Relaxed structures: Fm-3m Pt(111) on R-3m Al4C3(0001)

13 cells of Pt(111) on 9 of Al4C3(0001), with [4-1-3] along [1-210]; the film is strained by −0.4% and −0.4% in the plane and +0.8% along its normal. The learned potential PET-MAD placed the film on the substrate, for up to three pairs of terminations. DFT then relaxed up to 6 Å on each side of the interface, with the rest of the substrate held and the rest of the film rigid, and the same atoms of each slab alone.

The interface (Al108C81Pt78), relaxed in r2SCAN+rVV10:
267
Lattice="9.9913 0 0 -4.9956 8.6527 0 0 0 50.4" pbc="T T F"
Al -0.002 1.918 6.856
Al 3.329 1.918 6.856
Al 6.659 1.918 6.856
Al -1.667 4.802 6.856
Al 1.663 4.802 6.856
Al 4.994 4.802 6.856
Al -3.332 7.687 6.856
Al -0.002 7.687 6.856
Al 3.329 7.687 6.856
C 1.663 2.879 7.092
C 4.994 2.879 7.092
C 8.324 2.879 7.092
C -0.002 5.763 7.092
C 3.329 5.763 7.092
C 6.659 5.763 7.092
C -1.667 8.647 7.092
C 1.663 8.647 7.092
C 4.994 8.647 7.092
Al -1.663 2.881 9.034
Al 1.667 2.881 9.034
Al 4.997 2.881 9.034
Al -3.328 5.765 9.034
Al 0.002 5.765 9.034
Al 3.332 5.765 9.034
Al -4.994 8.649 9.034
Al -1.663 8.649 9.034
Al 1.667 8.649 9.034
C 0 1.919 10.041
C 3.33 1.919 10.041
C 6.661 1.919 10.041
C -1.665 4.804 10.041
C 1.665 4.804 10.041
C 4.996 4.804 10.041
C -3.33 7.688 10.041
C 0 7.688 10.041
C 3.33 7.688 10.041
Al 1.667 0.957 11.022
Al 4.997 0.957 11.022
Al 8.327 0.957 11.022
Al 0.001 3.841 11.022
Al 3.332 3.841 11.022
Al 6.662 3.841 11.022
Al -1.664 6.725 11.022
Al 1.666 6.725 11.022
Al 4.997 6.725 11.022
C 1.665 0.961 12.931
C 4.996 0.961 12.931
C 8.326 0.961 12.931
C 0 3.846 12.931
C 3.33 3.846 12.931
C 6.661 3.846 12.931
C -1.665 6.73 12.931
C 1.665 6.73 12.931
C 4.996 6.73 12.931
Al 0 1.923 13.269
Al 3.33 1.923 13.269
Al 6.661 1.923 13.269
Al -1.665 4.807 13.269
Al 1.665 4.807 13.269
Al 4.996 4.807 13.269
Al -3.33 7.691 13.269
Al 0 7.691 13.269
Al 3.33 7.691 13.269
Al 1.665 0.961 15.087
Al 4.996 0.961 15.087
Al 8.326 0.961 15.087
Al 0 3.846 15.087
Al 3.33 3.846 15.087
Al 6.661 3.846 15.087
Al -1.665 6.73 15.087
Al 1.665 6.73 15.087
Al 4.996 6.73 15.087
C 0 1.923 15.425
C 3.33 1.923 15.425
C 6.661 1.923 15.425
C -1.665 4.807 15.425
C 1.665 4.807 15.425
C 4.996 4.807 15.425
C -3.33 7.691 15.425
C 0 7.691 15.425
C 3.33 7.691 15.425
Al 0 1.923 17.337
Al 3.33 1.923 17.337
Al 6.661 1.923 17.337
Al -1.665 4.807 17.337
Al 1.665 4.807 17.337
Al 4.996 4.807 17.337
Al -3.33 7.691 17.337
Al 0 7.691 17.337
Al 3.33 7.691 17.337
C 1.665 0.961 18.328
C 4.996 0.961 18.328
C 8.326 0.961 18.328
C 0 3.846 18.328
C 3.33 3.846 18.328
C 6.661 3.846 18.328
C -1.665 6.73 18.328
C 1.665 6.73 18.328
C 4.996 6.73 18.328
Al 0 0 19.319
Al 3.33 0 19.319
Al 6.661 0 19.319
Al -1.665 2.884 19.319
Al 1.665 2.884 19.319
Al 4.996 2.884 19.319
Al -3.33 5.769 19.319
Al 0 5.769 19.319
Al 3.33 5.769 19.319
C 0 0 21.231
C 3.33 0 21.231
C 6.661 0 21.231
C -1.665 2.884 21.231
C 1.665 2.884 21.231
C 4.996 2.884 21.231
C -3.33 5.769 21.231
C 0 5.769 21.231
C 3.33 5.769 21.231
Al 1.665 0.961 21.568
Al 4.996 0.961 21.568
Al 8.326 0.961 21.568
Al 0 3.846 21.568
Al 3.33 3.846 21.568
Al 6.661 3.846 21.568
Al -1.665 6.73 21.568
Al 1.665 6.73 21.568
Al 4.996 6.73 21.568
Al 0 0 23.387
Al 3.33 0 23.387
Al 6.661 0 23.387
Al -1.665 2.884 23.387
Al 1.665 2.884 23.387
Al 4.996 2.884 23.387
Al -3.33 5.769 23.387
Al 0 5.769 23.387
Al 3.33 5.769 23.387
C 1.665 0.961 23.724
C 4.996 0.961 23.724
C 8.326 0.961 23.724
C 0 3.846 23.724
C 3.33 3.846 23.724
C 6.661 3.846 23.724
C -1.665 6.73 23.724
C 1.665 6.73 23.724
C 4.996 6.73 23.724
Al 8.308 0.947 25.636
Al 1.686 0.956 25.636
Al 4.989 0.978 25.632
Al 3.299 3.837 25.644
Al 6.683 3.824 25.644
Al -0.006 3.869 25.636
Al -1.676 6.72 25.631
Al 1.68 6.729 25.631
Al 5.002 6.763 25.644
C 3.33 0.015 26.622
C 1.665 2.893 26.637
C 4.997 2.859 26.63
C 8.318 2.883 26.636
C -3.311 5.787 26.629
C -0.013 5.765 26.62
C 3.305 5.781 26.63
C 1.674 8.647 26.622
C -4.992 8.651 26.637
Al -0.002 1.925 27.544
Al 4.994 4.808 27.567
Al -0.001 7.693 27.58
Al 3.348 1.914 27.661
Al 6.639 1.871 27.656
Al -1.668 4.832 27.657
Al 1.628 4.853 27.653
Al -3.275 7.703 27.655
Al 3.309 7.681 27.661
C -0.002 1.925 29.426
C 4.994 4.808 29.432
C -0.003 7.694 29.463
C 3.337 1.941 29.578
C 6.639 1.872 29.565
C -1.688 4.81 29.571
C 1.629 4.853 29.561
C -3.279 7.702 29.564
C 3.337 7.676 29.577
Al 0.021 0.006 29.695
Al 1.647 2.906 29.698
Al 8.315 2.865 29.695
Al 5.004 2.938 29.928
Al 3.369 5.733 29.928
Al 6.606 5.753 29.929
Al 3.413 0.003 29.992
Al -0.046 5.842 29.983
Al 1.622 8.58 29.994
Pt -0.013 1.934 31.638
Pt 7.257 1.785 31.735
Pt 1.226 4.373 31.731
Pt -3.507 8.307 31.733
Pt 2.84 2.089 31.786
Pt -1.559 4.329 31.773
Pt 3.703 8.035 31.786
Pt 4.921 0.57 32.287
Pt -1.285 6.888 32.274
Pt 1.345 7.008 32.29
Pt 5.226 3.306 32.383
Pt 3.562 5.372 32.389
Pt 6.199 5.784 32.394
Pt 8.474 2.383 34.048
Pt 1.167 3.033 34.046
Pt 0.394 0.388 34.056
Pt 3.049 1.046 34.309
Pt -0.739 4.996 34.294
Pt 2.733 8.409 34.305
Pt 5.842 1.72 34.547
Pt -2.711 7.093 34.549
Pt 3.792 3.672 34.566
Pt 6.606 4.341 34.559
Pt 1.904 5.641 34.55
Pt 4.623 6.451 34.554
Pt 0.016 7.697 34.584
Pt 8.897 0.857 36.555
Pt 1.529 1.507 36.556
Pt -0.347 3.459 36.556
Pt 6.23 0.154 36.731
Pt 4.254 2.126 36.743
Pt 7.015 2.813 36.723
Pt 2.294 4.098 36.735
Pt -2.254 5.5 36.743
Pt 0.381 6.109 36.733
Pt 3.076 6.836 36.74
Pt -4.228 7.553 36.727
Pt -1.533 8.196 36.734
Pt 5.023 4.825 36.754
Pt 4.667 0.605 38.969
Pt 7.357 1.27 38.969
Pt 0.056 1.936 38.969
Pt 2.746 2.601 38.969
Pt 5.436 3.267 38.969
Pt -1.866 3.933 38.969
Pt 0.824 4.598 38.969
Pt 3.514 5.264 38.969
Pt 6.204 5.929 38.969
Pt -1.097 6.595 38.969
Pt 1.593 7.26 38.969
Pt 4.283 7.926 38.969
Pt -3.019 8.592 38.969
Pt 0.441 0.382 41.234
Pt 3.131 1.048 41.234
Pt 5.821 1.713 41.234
Pt 8.511 2.379 41.234
Pt 1.209 3.044 41.234
Pt 3.899 3.71 41.234
Pt 6.589 4.375 41.234
Pt -0.712 5.041 41.234
Pt 1.978 5.707 41.234
Pt 4.668 6.372 41.234
Pt -2.633 7.038 41.234
Pt 0.056 7.703 41.234
Pt 2.746 8.369 41.234
Pt 6.202 0.16 43.538
Pt 8.892 0.826 43.538
Pt 1.59 1.492 43.538
Pt 4.28 2.157 43.538
Pt 6.97 2.823 43.538
Pt -0.331 3.488 43.538
Pt 2.359 4.154 43.538
Pt 5.049 4.819 43.538
Pt -2.252 5.485 43.538
Pt 0.438 6.151 43.538
Pt 3.128 6.816 43.538
Pt -4.174 7.482 43.538
Pt -1.484 8.147 43.538

The strained slab of Fm-3m Pt(111) alone (Pt78), relaxed in r2SCAN+rVV10:
78
Lattice="9.9913 0 0 -4.9956 8.6527 0 0 0 25.6" pbc="T T F"
Pt 4.6 0.619 7.129
Pt 7.29 1.284 7.129
Pt -0.011 1.95 7.129
Pt 2.678 2.615 7.129
Pt 5.368 3.281 7.129
Pt -1.933 3.947 7.129
Pt 0.757 4.612 7.129
Pt 3.447 5.278 7.129
Pt 6.137 5.943 7.129
Pt -1.164 6.609 7.129
Pt 1.526 7.274 7.129
Pt 4.216 7.94 7.129
Pt -3.086 8.605 7.129
Pt 0.389 0.403 9.424
Pt 3.079 1.068 9.424
Pt 5.769 1.734 9.424
Pt 8.459 2.4 9.423
Pt 1.157 3.065 9.424
Pt 3.847 3.731 9.424
Pt 6.537 4.396 9.424
Pt -0.764 5.062 9.424
Pt 1.926 5.727 9.424
Pt 4.616 6.393 9.424
Pt -2.686 7.059 9.424
Pt 0.005 7.724 9.424
Pt 2.695 8.39 9.424
Pt 6.155 0.179 11.68
Pt 8.845 0.844 11.68
Pt 1.543 1.51 11.68
Pt 4.234 2.175 11.68
Pt 6.923 2.841 11.68
Pt -0.378 3.507 11.68
Pt 2.312 4.172 11.68
Pt 5.002 4.838 11.68
Pt -2.299 5.503 11.68
Pt 0.391 6.169 11.68
Pt 3.08 6.835 11.68
Pt -4.221 7.5 11.68
Pt -1.531 8.166 11.68
Pt 4.627 0.615 13.932
Pt 7.317 1.281 13.932
Pt 0.016 1.947 13.932
Pt 2.706 2.612 13.932
Pt 5.396 3.278 13.932
Pt -1.905 3.943 13.932
Pt 0.784 4.609 13.932
Pt 3.474 5.274 13.932
Pt 6.164 5.94 13.932
Pt -1.137 6.606 13.932
Pt 1.553 7.271 13.932
Pt 4.243 7.937 13.932
Pt -3.058 8.602 13.932
Pt 0.401 0.393 16.198
Pt 3.091 1.058 16.198
Pt 5.781 1.724 16.198
Pt 8.471 2.39 16.198
Pt 1.17 3.055 16.198
Pt 3.86 3.721 16.198
Pt 6.55 4.386 16.198
Pt -0.752 5.052 16.198
Pt 1.938 5.718 16.198
Pt 4.628 6.383 16.198
Pt -2.673 7.049 16.198
Pt 0.017 7.714 16.198
Pt 2.707 8.38 16.198
Pt 6.162 0.171 18.502
Pt 8.852 0.837 18.502
Pt 1.551 1.502 18.502
Pt 4.241 2.168 18.502
Pt 6.931 2.834 18.502
Pt -0.371 3.499 18.502
Pt 2.319 4.165 18.502
Pt 5.009 4.83 18.502
Pt -2.292 5.496 18.502
Pt 0.398 6.162 18.502
Pt 3.088 6.827 18.502
Pt -4.213 7.493 18.502
Pt -1.523 8.158 18.502
